Relaxed point defects in BaSrTiO4 (P4/nmm)

Each is one defect in a periodic cell, named by the atoms that it adds and removes. Nearby atoms may have rearranged, and its site needn't be the most stable one. Unless it was free, the lattice is the bulk crystal's, which may come from another functional.

O in place of one Sr atom (Ba16O65Sr15Ti16, charge -4), relaxed in r2SCAN:
112
Lattice="7.8994 7.8994 0 -7.8994 7.8994 0 0 0 12.9728" pbc="T T T"
O 1.001 1.013 1.363
Ba -1.01 2.961 1.387
Ba 2.965 2.978 1.372
O 4.927 4.944 1.425
O -2.956 4.962 1.385
O 0.982 4.983 1.378
Ba -4.943 6.925 1.419
Ba -1.006 6.928 1.425
Ba 2.966 6.927 1.413
O -2.944 8.902 1.397
O 0.963 8.889 1.396
O 4.911 8.899 1.412
Ba -0.998 10.899 1.421
Ba 2.964 10.877 1.407
O 1.004 12.83 1.435
Ba 6.905 6.919 1.528
O 0.98 3.016 3.307
O -1.002 1.029 3.414
Ti 0.975 1.036 3.38
O -2.969 2.991 3.366
O -4.925 4.946 3.415
Ti 0.966 4.948 3.381
Ti 4.91 4.938 3.446
O -0.981 4.959 3.406
O 2.95 4.952 3.404
O -2.958 6.928 3.429
O 0.984 6.927 3.419
O -4.927 8.909 3.376
Ti -3.007 8.891 3.431
O -0.994 8.897 3.444
Ti 0.967 8.902 3.413
O 2.946 8.903 3.4
Ti 4.916 8.922 3.42
O 0.977 10.848 3.373
O -2.966 10.861 3.391
Ti 0.995 12.845 3.435
Ti -2.995 4.97 3.453
O -6.901 6.922 3.475
O 4.909 6.929 3.487
O -0.986 12.834 3.476
O 1.033 1.191 5.22
Sr -0.953 2.959 5.214
Sr 2.909 2.971 5.224
Sr -1.01 6.912 5.197
Sr 2.939 6.925 5.206
Sr 6.932 6.986 5.246
Sr -0.996 10.861 5.183
Sr 2.978 10.86 5.176
O 4.876 9.032 5.342
O 1.077 12.67 5.34
O -2.904 4.902 5.362
O 0.985 4.928 5.364
Sr -5.243 7.102 5.446
O -2.997 8.918 5.382
O 1.001 8.889 5.372
O -3.033 12.739 5.358
O 0.528 14.901 7.183
O 5.939 6.985 7.365
O -1.099 3.179 7.63
O -0.91 10.702 7.601
O 2.991 10.837 7.639
O -4.575 6.785 7.724
O -0.981 6.924 7.651
O 2.784 6.93 7.654
O -4.803 10.988 7.66
Sr 4.752 8.964 7.836
Sr 1.265 12.642 7.794
Sr -2.901 4.945 7.874
Sr 0.967 4.983 7.853
Sr 4.804 4.967 7.854
Sr -2.912 8.886 7.859
Sr 0.979 8.865 7.874
Ti -0.582 14.963 8.584
O -0.874 12.949 9.224
O 6.954 8.825 9.327
Ti -0.933 2.894 9.476
Ti 2.913 2.931 9.541
Ti -0.971 10.965 9.519
O 1.002 2.981 9.571
O 2.897 4.94 9.639
Ti -4.899 6.952 9.577
O -4.797 8.904 9.611
O -0.974 8.916 9.643
O 4.958 10.793 9.639
O -2.889 10.947 9.585
O 1.019 10.895 9.624
O -4.839 4.896 9.666
O -0.968 4.93 9.651
O -6.755 6.855 9.669
O -2.88 6.92 9.721
Ti -0.976 6.928 9.662
O 0.933 6.922 9.669
Ti 2.965 6.905 9.657
O 4.769 6.915 9.687
O 2.898 8.905 9.65
Ti 3.003 10.858 9.729
Ba 5.029 5.047 11.522
Ba -6.965 8.792 11.468
Ba 5.08 8.757 11.534
Ba 0.923 12.965 11.548
O -0.956 2.861 11.581
Ba -2.915 4.93 11.591
Ba 0.988 4.901 11.58
Ba -2.945 8.949 11.578
Ba 0.965 8.915 11.594
O -4.915 10.866 11.611
O -0.958 10.999 11.575
O -4.844 6.927 11.684
O -0.959 6.93 11.703
O 2.879 6.926 11.7
O 2.985 10.842 11.669
O -0.961 14.799 12.04

O in place of one Sr atom (Ba16O65Sr15Ti16, charge -1, atomic moments summing to 0.8 μB), loosely relaxed in r2SCAN:
112
Lattice="7.8994 7.8994 0 -7.8994 7.8994 0 0 0 12.9728" pbc="T T T"
O 0.991 0.995 1.337
Ba -1.023 3.002 1.371
Ba 2.987 2.986 1.374
O -2.968 4.932 1.393
O 0.977 4.896 1.422
O 4.932 4.933 1.384
Ba -4.897 6.877 1.369
Ba -0.992 6.907 1.405
Ba 2.951 6.92 1.397
Ba 6.877 6.879 1.36
O -3.002 8.878 1.422
O 0.978 8.878 1.406
O 4.947 8.887 1.409
Ba -0.98 10.848 1.395
Ba 2.953 10.851 1.396
O 0.985 12.85 1.409
Ti 0.992 0.994 3.184
O -0.969 0.979 3.395
Ti -2.96 4.933 3.415
O -0.992 4.929 3.419
Ti 0.988 4.944 3.411
O 2.956 4.931 3.396
O -6.923 6.936 3.402
O -2.972 6.909 3.418
O 0.98 6.9 3.402
O 4.928 6.906 3.393
Ti -2.955 8.883 3.415
O -1.004 8.882 3.408
Ti 0.995 8.892 3.404
O 2.958 8.883 3.414
Ti 4.946 8.884 3.403
O -2.97 10.857 3.396
O 0.981 10.859 3.41
O 4.935 10.856 3.406
Ti -2.961 12.833 3.385
O -0.995 12.83 3.391
Ti 0.988 12.842 3.398
O 2.955 12.837 3.405
O 0.976 2.907 3.473
O -4.994 8.877 3.462
Sr -1 2.971 5.206
Sr 3.02 3.029 5.21
Sr -4.93 6.886 5.206
Sr -0.98 6.917 5.197
Sr 2.957 6.913 5.189
Sr -0.984 10.859 5.188
Sr 2.964 10.863 5.185
Sr -1.052 14.739 5.207
O 4.936 4.94 5.341
O -2.974 4.927 5.35
O 0.99 4.952 5.358
O -7.13 8.624 5.438
O -2.97 8.894 5.36
O 0.975 8.878 5.353
O 4.948 8.875 5.354
O 0.973 12.838 5.351
O 1.329 1.485 6.398
O -1.153 3.119 7.633
O -4.782 6.75 7.63
O 6.749 6.75 7.64
O -0.971 6.925 7.633
O 2.949 6.924 7.632
O -0.973 10.848 7.632
O 2.947 10.847 7.626
O -4.737 11.049 7.659
Sr -2.96 4.939 7.848
Sr 0.99 4.945 7.829
Sr -2.95 8.887 7.833
Sr 4.917 8.882 7.832
Sr 0.983 12.817 7.831
Sr 0.989 8.886 7.852
Sr -2.956 12.84 7.857
Ti -0.948 2.926 9.497
Ti -4.972 6.95 9.493
Ti 6.951 6.95 9.497
Ti -4.968 10.828 9.501
O 0.991 3.02 9.553
O -0.984 4.953 9.617
O 2.96 4.959 9.627
O -2.946 6.916 9.612
Ti -0.997 6.901 9.609
O 0.987 6.914 9.601
Ti 2.973 6.902 9.612
O 4.92 6.918 9.615
O -4.873 8.889 9.562
O -0.982 8.885 9.602
O 2.959 8.888 9.602
O 6.852 8.888 9.561
O -2.937 10.858 9.627
Ti -0.995 10.871 9.614
O 0.99 10.858 9.601
Ti 2.971 10.87 9.609
O 4.921 10.857 9.609
O -0.981 12.82 9.617
O 2.96 12.821 9.609
O 0.989 14.756 9.556
Ba 0.995 1 11.441
Ba -2.964 4.939 11.534
Ba 4.943 4.943 11.54
O -0.983 2.954 11.611
O 2.962 2.961 11.623
Ba 0.987 4.905 11.554
O -4.95 6.919 11.613
O -0.978 6.92 11.641
O 2.951 6.922 11.641
Ba -2.988 8.884 11.554
Ba 0.99 8.892 11.563
Ba 4.957 8.884 11.554
O -0.976 10.852 11.641
O 2.958 10.856 11.634
Ba 0.987 12.854 11.553
O -0.971 14.825 11.616

O in place of one Sr atom (Ba16O65Sr15Ti16, charge -3, atomic moments summing to 0.9 μB), relaxed in r2SCAN:
112
Lattice="7.8994 7.8994 0 -7.8994 7.8994 0 0 0 12.9728" pbc="T T T"
O 0.991 1.023 1.376
Ba -1.042 2.978 1.385
Ba 2.984 2.994 1.372
O 4.925 4.938 1.434
O -2.988 4.956 1.395
O 0.977 4.958 1.403
Ba -4.954 6.892 1.402
Ba -1.003 6.92 1.428
Ba 2.964 6.924 1.419
O -2.958 8.887 1.416
O 0.974 8.904 1.426
O 4.905 8.902 1.434
Ba -1.004 10.88 1.426
Ba 2.953 10.866 1.41
Ba 6.891 6.9 1.519
O 0.995 12.855 1.472
Ti 0.972 1.012 3.279
O 0.985 2.997 3.332
O -0.994 1.023 3.411
O -0.998 4.948 3.415
Ti 0.969 4.945 3.404
O 2.95 4.95 3.421
Ti 4.913 4.939 3.448
O -2.97 6.92 3.432
O 0.977 6.924 3.413
O -4.938 8.894 3.368
Ti -3.009 8.894 3.421
O -0.997 8.897 3.443
Ti 0.959 8.879 3.428
O 2.946 8.9 3.434
Ti 4.907 8.916 3.425
O -2.972 10.862 3.421
O 0.985 10.868 3.425
O 4.91 10.878 3.407
O -4.949 4.962 3.452
Ti -2.994 4.965 3.46
O 4.905 6.923 3.461
O -6.909 6.983 3.519
O -0.991 12.83 3.465
Ti 0.988 12.811 3.452
O 1.031 1.481 5.219
Sr -0.989 2.981 5.219
Sr -1.014 6.91 5.216
Sr 2.932 6.912 5.207
Sr 6.907 6.926 5.16
Sr -1.012 10.846 5.211
Sr 2.957 10.849 5.211
Sr 2.978 3.014 5.251
Sr -5.072 7.035 5.338
O -2.943 4.917 5.364
O 4.905 4.909 5.379
O 0.986 4.961 5.358
O -3.005 8.901 5.379
O 0.977 8.871 5.379
O 4.914 8.939 5.382
O 0.988 12.76 5.393
O -7.044 7.864 6.709
O 6.47 6.814 7.48
O -1.059 3.252 7.62
O 2.843 6.93 7.641
O -0.938 10.699 7.632
O 2.91 10.811 7.644
O 3.123 3.126 7.675
O -4.563 6.766 7.675
O -1.018 6.888 7.666
Sr 1 4.97 7.841
Sr -2.943 4.912 7.854
Sr 4.947 4.97 7.938
Sr 0.966 8.848 7.885
Sr 4.764 8.817 7.873
Sr -2.921 8.881 7.855
Sr 1.021 12.592 7.858
Ti -0.071 15.604 8.239
O -0.916 1.063 9.294
O 1.049 14.689 9.37
Ti -0.952 3.017 9.483
Ti -4.857 6.906 9.509
Ti -4.976 10.811 9.539
O -0.97 12.661 9.548
O 0.989 3.024 9.577
O 4.764 6.926 9.642
O -4.914 8.853 9.57
O -2.961 10.804 9.645
O 4.936 10.797 9.595
Ti -1.013 10.865 9.647
O 2.97 12.787 9.627
O -1.016 4.933 9.684
O 2.933 4.928 9.662
O -2.947 6.882 9.729
Ti -0.975 6.914 9.674
O 0.923 6.875 9.657
Ti 2.969 6.871 9.676
O -1.007 8.814 9.665
O 2.903 8.879 9.654
O 1.001 10.797 9.662
Ti 2.965 10.823 9.704
Ba -6.99 8.788 11.45
Ba 5.092 8.762 11.512
Ba -2.851 12.925 11.522
Ba 0.864 12.969 11.503
O -0.979 2.886 11.603
Ba -2.972 4.901 11.587
Ba 0.994 4.887 11.596
O -4.989 6.894 11.627
Ba -3.009 8.895 11.599
Ba 0.977 8.872 11.62
O -4.962 10.821 11.636
O -0.992 6.888 11.712
O 2.909 6.904 11.7
O -0.986 10.827 11.683
O 2.98 10.837 11.66
O -0.95 14.835 12.056

O in place of one Ti atom (Ba16O65Sr16Ti15, charge -2), loosely relaxed in r2SCAN:
112
Lattice="7.8994 7.8994 0 -7.8994 7.8994 0 0 0 12.9728" pbc="T T T"
O -6.904 8.874 0.914
O 0.996 8.84 1.316
O -2.857 8.866 1.303
O 4.875 8.856 1.327
O 0.982 4.803 1.422
O -2.945 4.905 1.36
Ba -0.971 6.873 1.395
Ba 2.968 6.869 1.4
Ba -0.965 10.871 1.397
Ba 2.948 10.867 1.403
O -2.968 12.809 1.367
O 0.983 12.843 1.366
Ba -0.901 2.8 1.461
Ba -5.052 7.018 1.457
Ba -5.045 10.702 1.469
Ba -0.844 14.944 1.488
Ti -2.968 4.939 3.322
O -4.682 8.792 3.324
Ti -2.909 8.893 3.342
Ti -2.941 12.835 3.342
O 2.94 4.835 3.398
O -4.92 4.928 3.378
O -0.974 4.87 3.405
Ti 0.992 4.995 3.449
O 0.999 6.843 3.359
O -2.868 6.852 3.367
O 4.867 6.858 3.387
O -0.91 8.825 3.361
O 2.904 8.83 3.355
Ti 1 8.919 3.359
Ti 4.918 8.888 3.361
O 6.701 8.854 3.421
O -2.89 10.846 3.372
O 0.991 10.798 3.352
O 4.863 10.852 3.369
O -1 12.831 3.4
Ti 0.994 12.883 3.426
O 0.82 2.853 3.579
O 1.002 14.673 3.557
O 1.226 1.598 4.234
Sr -4.861 6.927 5.074
Sr 6.907 6.996 5.091
Sr 2.941 10.846 5.147
Sr -0.958 10.851 5.147
Sr -1.183 2.991 5.16
Sr -0.99 6.931 5.154
Sr 2.973 6.931 5.161
Sr -4.81 10.869 5.159
O 0.992 8.832 5.349
O -2.978 12.797 5.347
O -2.992 4.934 5.351
O 1.003 4.996 5.371
O -2.858 8.868 5.365
O 4.801 8.879 5.378
O 1.001 12.641 5.379
O 0.744 1.475 5.6
O -1.096 3.031 7.627
O -0.96 6.921 7.629
O 2.94 6.925 7.635
O -4.975 6.951 7.571
O -0.994 10.846 7.626
O 2.967 10.838 7.632
O -4.86 10.892 7.61
O -0.963 14.822 7.582
Sr -2.971 4.932 7.787
Sr 0.979 4.93 7.796
Sr -2.94 8.886 7.796
Sr 0.991 8.873 7.797
Sr 4.906 8.885 7.803
Sr -2.952 12.831 7.781
Sr 0.987 12.828 7.787
Sr -6.903 8.871 7.891
O 0.983 2.983 9.509
O -4.936 4.945 9.541
O -2.962 6.91 9.54
O -4.918 8.9 9.537
O 6.889 8.9 9.526
O 0.986 14.794 9.546
Ti -1.015 2.97 9.562
O 2.964 4.949 9.571
O -0.994 4.955 9.587
Ti -4.926 6.896 9.559
Ti -0.985 6.9 9.583
O 0.987 6.905 9.594
Ti 2.957 6.902 9.586
O 4.933 6.909 9.551
O -0.987 8.892 9.588
O 2.959 8.89 9.599
Ti -4.913 10.871 9.564
O -2.951 10.874 9.588
Ti -0.983 10.855 9.579
O 0.985 10.872 9.574
Ti 2.958 10.856 9.583
O 4.915 10.871 9.601
O -0.991 12.841 9.551
Ti -1.002 14.792 9.559
Ba 0.983 0.994 11.458
O -4.919 6.904 11.528
O 6.891 6.907 11.537
O -1.005 2.979 11.554
O 2.972 2.981 11.551
Ba -2.966 4.936 11.59
Ba 0.984 4.892 11.591
O -0.993 6.908 11.588
O 2.963 6.904 11.593
Ba -2.974 8.885 11.581
Ba 0.984 8.887 11.577
Ba 4.952 8.882 11.585
O -0.976 10.881 11.584
O 2.944 10.882 11.59
Ba -2.959 12.837 11.596
Ba 0.985 12.87 11.581

O in place of one Ti atom (Ba16O65Sr16Ti15, charge -4), loosely relaxed in r2SCAN:
112
Lattice="7.8994 7.8994 0 -7.8994 7.8994 0 0 0 12.9728" pbc="T T T"
O -6.912 8.884 0.869
O -2.968 4.933 1.346
O 4.931 4.931 1.325
O 0.975 4.975 1.301
O -2.931 8.876 1.3
O 0.983 8.883 1.286
O 4.899 8.896 1.301
O 0.996 12.797 1.301
Ba -1.017 6.884 1.408
Ba 2.955 6.918 1.396
Ba -0.98 10.857 1.395
Ba 2.984 10.889 1.411
Ba 2.822 2.831 1.473
Ba -0.885 2.861 1.489
Ba -5.045 7.007 1.493
Ba -0.851 14.943 1.477
Ti 4.944 4.946 3.285
O 2.979 4.976 3.343
O 0.981 6.949 3.345
O 4.9 6.889 3.338
O -0.952 8.881 3.344
Ti 0.982 8.884 3.342
O 2.914 8.885 3.343
O 0.985 10.816 3.343
O -2.923 10.877 3.343
O -1.011 12.801 3.338
O 1.009 3.12 3.39
Ti -2.96 4.941 3.446
Ti 0.986 4.919 3.375
O -0.996 4.956 3.397
O -2.944 6.902 3.397
O -4.78 8.908 3.389
Ti -2.982 8.887 3.378
Ti 4.95 8.898 3.382
O 6.746 8.865 3.391
O 4.907 10.86 3.401
O 2.962 12.81 3.409
Ti 0.997 12.851 3.381
O 0.965 14.648 3.392
Sr -0.734 2.72 5.103
Sr 3.066 3.067 5.073
Sr 6.823 6.824 5.076
Sr -0.969 6.929 5.127
Sr 2.949 6.927 5.115
Sr -5.185 7.171 5.105
Sr 2.941 10.842 5.13
Sr -0.972 10.851 5.115
O -2.955 4.932 5.349
O 4.94 4.941 5.332
O 1.028 5.06 5.354
O 4.807 8.831 5.358
O -2.839 8.928 5.354
O 0.988 8.887 5.358
O 0.929 12.709 5.357
O 0.486 0.491 5.741
O 1.518 1.523 5.812
O -1.02 2.963 7.607
O 3.116 3.117 7.646
O -4.935 6.878 7.607
O -0.973 6.925 7.604
O 2.955 6.921 7.626
O -0.976 10.852 7.626
O 2.967 10.863 7.607
Sr -2.978 4.923 7.744
O -1.102 14.694 7.655
Sr 0.993 4.933 7.765
Sr 4.935 4.935 7.775
Sr -2.968 8.893 7.765
Sr 0.975 8.875 7.776
Sr 4.924 8.865 7.774
Sr 0.967 12.822 7.773
Sr 0.94 0.939 7.987
Ti -1.037 2.978 9.544
O 1.002 2.995 9.516
Ti 2.967 2.968 9.544
O -0.997 4.937 9.544
Ti -4.923 6.863 9.545
O -2.959 6.899 9.544
O -4.903 8.899 9.517
O -2.968 2.971 9.56
O -4.926 4.929 9.562
O 2.958 4.965 9.611
Ti -0.997 6.905 9.557
O 0.979 6.907 9.568
Ti 2.953 6.89 9.583
O 4.909 6.897 9.607
Ti 6.867 6.869 9.578
O -0.989 8.876 9.568
O 2.961 8.895 9.563
O 6.857 8.869 9.554
Ti 2.941 10.841 9.564
O -2.932 10.855 9.609
Ti -1.01 10.855 9.583
O 0.998 10.857 9.563
O -0.997 12.805 9.608
O 0.973 14.753 9.553
Ba 0.982 0.981 11.424
O -0.998 2.976 11.533
O -4.922 6.9 11.534
Ba -2.964 4.935 11.609
Ba 0.975 4.91 11.58
Ba 4.919 4.919 11.611
O -0.995 6.903 11.559
O 2.941 6.93 11.591
O 6.882 6.882 11.566
Ba -2.988 8.874 11.577
Ba 0.982 8.883 11.577
Ba 4.939 8.886 11.58
O -0.97 10.839 11.59
O -4.924 10.871 11.552
O 2.966 10.864 11.565
Ba 0.985 12.838 11.585

O in place of one Ti atom (Ba16O65Sr16Ti15, charge -1, atomic moments summing to 0.9 μB), loosely relaxed in r2SCAN:
112
Lattice="7.8994 7.8994 0 -7.8994 7.8994 0 0 0 12.9728" pbc="T T T"
O 0.993 1.014 0.933
O 0.988 8.839 1.322
O -2.913 8.865 1.338
O 4.88 8.864 1.339
Ba -0.923 2.823 1.438
O 0.985 4.777 1.447
O -2.949 4.92 1.366
Ba -1.003 6.896 1.384
Ba 2.977 6.892 1.386
Ba -4.999 10.733 1.444
Ba -0.978 10.88 1.388
Ba 2.955 10.884 1.389
O -2.972 12.82 1.368
O 0.985 12.85 1.375
Ba -5.067 7.054 1.482
Ba 7.045 7.062 1.477
Ti -2.982 4.939 3.321
Ti -2.94 12.84 3.323
O -0.957 4.831 3.394
O 2.93 4.833 3.394
O -4.921 4.932 3.388
Ti 0.989 5.062 3.432
O -2.89 6.866 3.384
O 0.987 6.864 3.366
O 4.864 6.866 3.384
O -0.933 8.835 3.354
O 2.901 8.835 3.355
Ti -2.922 8.903 3.376
Ti 0.988 8.946 3.352
Ti 4.901 8.902 3.373
O 0.987 10.808 3.353
O -2.882 10.857 3.378
O 4.857 10.857 3.377
O -1.004 12.834 3.39
Ti 0.99 12.883 3.42
O -4.734 8.864 3.457
O 6.706 8.864 3.461
O 0.979 2.708 3.612
O 0.986 14.677 3.556
O 1.002 1.407 4.035
Sr -4.864 6.9 5.094
Sr 6.84 6.908 5.098
Sr -1.171 3.022 5.177
Sr 2.978 6.95 5.166
Sr -1 6.952 5.165
Sr -4.758 10.927 5.174
Sr -0.955 10.852 5.157
Sr 2.935 10.856 5.157
O -2.954 4.918 5.35
O 0.986 4.937 5.35
O 0.988 8.835 5.336
O 0.98 1.344 5.428
O -2.813 8.877 5.378
O 4.781 8.878 5.377
O 0.986 12.641 5.371
O -2.972 12.816 5.35
O -1.033 2.978 7.615
O -4.965 6.946 7.576
O -0.966 6.914 7.63
O 2.936 6.917 7.63
O 6.936 6.944 7.579
O -0.987 10.848 7.633
O 2.957 10.844 7.632
O -4.897 10.874 7.614
Sr -2.971 4.936 7.804
Sr 0.989 4.931 7.792
Sr -2.937 8.888 7.808
Sr 0.988 8.877 7.793
Sr 4.915 8.887 7.805
Sr -2.953 12.837 7.805
Sr 0.989 12.829 7.789
Sr 0.989 0.994 7.893
O 0.985 2.987 9.536
O -4.938 4.944 9.547
O -2.962 6.909 9.547
O 4.933 6.911 9.548
O -4.921 8.897 9.543
O 6.893 8.897 9.541
O -0.99 12.844 9.548
O 0.986 14.802 9.541
Ti -1.007 2.97 9.579
O -0.994 4.941 9.57
O 2.965 4.941 9.571
Ti -4.926 6.905 9.566
Ti -0.98 6.904 9.582
O 0.986 6.907 9.592
Ti 2.958 6.904 9.581
Ti 6.905 6.905 9.568
O -0.986 8.887 9.59
O 2.959 8.886 9.592
Ti -4.913 10.871 9.58
O -2.953 10.873 9.581
Ti -0.977 10.859 9.58
O 0.985 10.868 9.581
Ti 2.956 10.859 9.578
O 4.923 10.872 9.579
Ba 0.982 0.993 11.463
O -4.927 6.907 11.539
O 6.898 6.906 11.541
O -1.011 2.985 11.562
O 2.983 2.983 11.564
Ba -2.974 4.947 11.589
Ba 0.987 4.908 11.577
O -0.992 6.902 11.587
O 2.965 6.903 11.587
Ba -2.967 8.876 11.571
Ba 0.984 8.884 11.571
Ba 4.952 8.877 11.574
O -0.985 10.877 11.584
O 2.956 10.875 11.582
Ba -2.948 12.849 11.589
Ba 0.986 12.862 11.573

O in place of one Ti atom (Ba16O65Sr16Ti15, charge +1, atomic moments summing to 0.8 μB), loosely relaxed in r2SCAN:
112
Lattice="7.8994 7.8994 0 -7.8994 7.8994 0 0 0 12.9728" pbc="T T T"
O 0.967 0.97 0.956
Ba -0.941 2.971 1.445
O -2.971 4.928 1.382
O 4.936 4.935 1.379
O 1.001 4.981 1.364
Ba -0.992 6.91 1.384
Ba 2.949 6.887 1.385
Ba 6.881 6.882 1.398
Ba -4.931 6.958 1.445
O -2.919 8.901 1.364
O 1.037 8.935 1.381
Ba -1.009 10.847 1.386
Ba 2.982 10.885 1.393
Ba 2.912 2.917 1.47
O 5.054 8.903 1.463
O 1.004 12.955 1.464
O -2.902 2.942 3.408
O 0.985 3.107 3.439
Ti 0.976 4.904 3.392
Ti 4.912 4.916 3.365
O -4.952 4.985 3.409
Ti -2.948 4.955 3.371
O -1 4.978 3.391
O 2.99 4.972 3.394
O -2.919 6.897 3.392
O 4.964 6.935 3.401
O 1.012 6.971 3.379
O -6.975 7.167 3.443
Ti 0.924 8.826 3.391
O -4.792 8.885 3.434
Ti -2.998 8.878 3.391
O -0.928 8.913 3.379
O 2.984 8.914 3.402
Ti 4.784 8.869 3.424
O -2.927 10.889 3.394
O 1.013 10.886 3.402
Ti 0.966 12.69 3.426
O -0.965 12.851 3.404
O -0.71 0.918 3.462
O 0.657 0.663 3.827
Sr 2.949 2.95 5.098
Sr -4.881 6.885 5.149
Sr -1.016 3.024 5.151
Sr -0.99 6.911 5.18
Sr 2.908 6.861 5.193
Sr -1.039 10.807 5.192
Sr 2.973 10.875 5.201
Sr -1.13 14.667 5.222
O -2.97 4.927 5.348
O -7.126 8.666 5.299
O 1.036 8.936 5.343
O 5.017 8.893 5.336
O 0.996 12.917 5.338
O 4.935 4.939 5.353
O 0.99 5.053 5.365
O -2.85 8.889 5.364
O -0.974 2.937 7.603
O 2.912 2.911 7.583
O -4.964 6.928 7.602
O -0.991 6.907 7.634
O 2.972 6.929 7.637
O 6.885 6.885 7.637
O -0.973 10.872 7.636
O 2.955 10.853 7.634
Sr -2.964 4.935 7.813
Sr 0.977 4.935 7.808
Sr 4.921 4.922 7.82
Sr -2.964 8.875 7.808
Sr 0.991 8.891 7.808
Sr 4.937 8.876 7.815
Sr 0.978 12.835 7.815
Sr -6.935 8.862 7.863
O 0.975 2.947 9.559
Ti -0.998 2.968 9.578
Ti 2.957 2.956 9.564
O -0.994 4.927 9.568
O 2.951 4.924 9.555
Ti -4.93 6.899 9.576
O -2.973 6.905 9.566
Ti -0.985 6.914 9.581
O 0.984 6.909 9.581
Ti 2.956 6.913 9.589
O 4.928 6.902 9.596
Ti 6.888 6.888 9.6
O -4.955 8.875 9.56
O -0.991 8.884 9.58
O 2.957 8.886 9.596
O 6.901 8.874 9.569
O -2.976 10.851 9.555
Ti -0.985 10.855 9.589
O 0.986 10.858 9.594
Ti 2.957 10.854 9.591
O 4.933 10.856 9.572
O -0.998 12.828 9.596
O 2.956 12.834 9.571
O 0.974 14.8 9.569
Ba 0.985 0.987 11.456
O -0.992 2.952 11.581
Ba -2.959 4.943 11.572
Ba 0.983 4.923 11.566
Ba 4.913 4.916 11.572
O -4.948 6.909 11.58
O -0.995 6.904 11.583
O 2.957 6.901 11.597
O 6.905 6.904 11.598
Ba -2.972 8.88 11.565
Ba 0.981 8.887 11.574
Ba 4.94 8.886 11.573
O -4.951 10.846 11.566
O -1.002 10.859 11.596
O 2.968 10.868 11.608
Ba 0.988 12.836 11.573

Ba in place of one O atom (Ba17O63Sr16Ti16, charge +4), relaxed in r2SCAN:
112
Lattice="7.8994 7.8994 0 -7.8994 7.8994 0 0 0 12.9728" pbc="T T T"
Ba -1.026 3.035 1.329
Ba 2.966 3.067 1.293
O 0.949 4.985 1.343
O 4.977 4.989 1.343
Ba -4.94 6.854 1.323
Ba -0.989 6.887 1.335
Ba 2.961 6.898 1.306
O 0.967 8.929 1.338
O 4.959 8.926 1.338
Ba -0.954 10.935 1.329
Ba 2.966 10.894 1.338
Ba -0.979 14.787 1.336
O -3.001 4.968 1.421
O -6.72 8.922 1.449
O -3.154 8.92 1.448
O 1.027 12.865 1.421
Ti 0.756 1.046 3.313
O -1.026 1.073 3.326
O 1.066 2.997 3.289
Ti 0.99 4.932 3.323
O 2.962 5.01 3.321
O 0.943 6.943 3.304
O 4.982 6.943 3.303
Ti 1.025 8.832 3.279
O 2.963 8.826 3.257
Ti 4.9 8.832 3.279
Ti -2.73 8.946 3.312
O -0.948 8.972 3.326
O -3.04 10.896 3.29
Ti -2.964 12.831 3.323
Ti -2.972 4.913 3.397
O -0.998 4.934 3.368
O -6.925 7.016 3.372
O -2.949 7.016 3.371
O 1.035 10.895 3.372
O 4.89 10.894 3.373
O -0.977 12.834 3.369
Ti 0.998 12.813 3.397
O -4.937 4.983 3.542
Ba -4.939 7.326 5.049
Sr 2.962 10.456 5.013
Sr 2.962 6.868 5.143
O 1.125 1.214 5.2
Sr -0.997 3.019 5.17
Sr 2.963 3.157 5.198
Sr -0.891 6.865 5.157
Sr 6.817 6.867 5.157
O -3.099 9.112 5.2
Sr -0.978 10.918 5.17
O 1.004 4.995 5.296
O 4.92 4.997 5.296
O 1.003 8.862 5.256
O 4.921 8.862 5.256
O -2.848 4.959 5.415
O 0.871 12.858 5.415
Sr 2.962 12.786 6.62
O 2.962 10.632 7.494
O -0.899 3.019 7.628
O 2.962 3.009 7.635
O -0.924 6.932 7.622
O 2.963 6.908 7.613
O 6.847 6.932 7.622
O -4.936 7.111 7.561
O -1.075 10.919 7.629
Sr 0.984 1.053 7.793
Sr 1.058 4.972 7.819
Sr 4.866 4.971 7.818
Sr 0.982 8.899 7.774
Sr 4.943 8.899 7.774
Sr -2.959 8.954 7.793
Sr -2.447 4.987 7.907
Sr 0.472 12.887 7.906
O -4.937 4.947 9.197
O -2.939 3.022 9.521
Ti -4.938 6.926 9.52
O -2.942 6.91 9.547
O 0.964 10.922 9.522
Ti 2.962 10.892 9.501
O 0.967 14.809 9.547
O -0.981 1.018 9.577
O 1.004 2.942 9.608
Ti -0.936 2.956 9.637
Ti 2.962 2.978 9.597
O 2.962 4.958 9.592
Ti -0.934 6.986 9.64
O 0.999 6.982 9.593
Ti 2.962 6.964 9.572
O 4.925 6.982 9.593
Ti 6.858 6.986 9.64
O -4.937 8.886 9.589
O -0.993 8.917 9.578
O 2.962 8.928 9.573
O -2.979 10.842 9.607
Ti -1.039 10.856 9.637
O -0.875 4.968 9.658
O -1.099 12.868 9.657
Ba -2.947 4.953 11.507
O -4.935 6.826 11.511
Ba 1.021 8.936 11.543
Ba 4.905 8.941 11.543
O 2.961 10.983 11.469
Ba 0.974 12.858 11.508
O -0.98 2.958 11.594
O 2.961 2.974 11.591
Ba 1.019 4.973 11.553
Ba 4.906 4.968 11.553
O -0.985 6.972 11.592
O 2.964 6.95 11.572
O 6.907 6.971 11.593
Ba -6.877 8.883 11.561
Ba -2.998 8.889 11.561
O -0.992 10.858 11.594
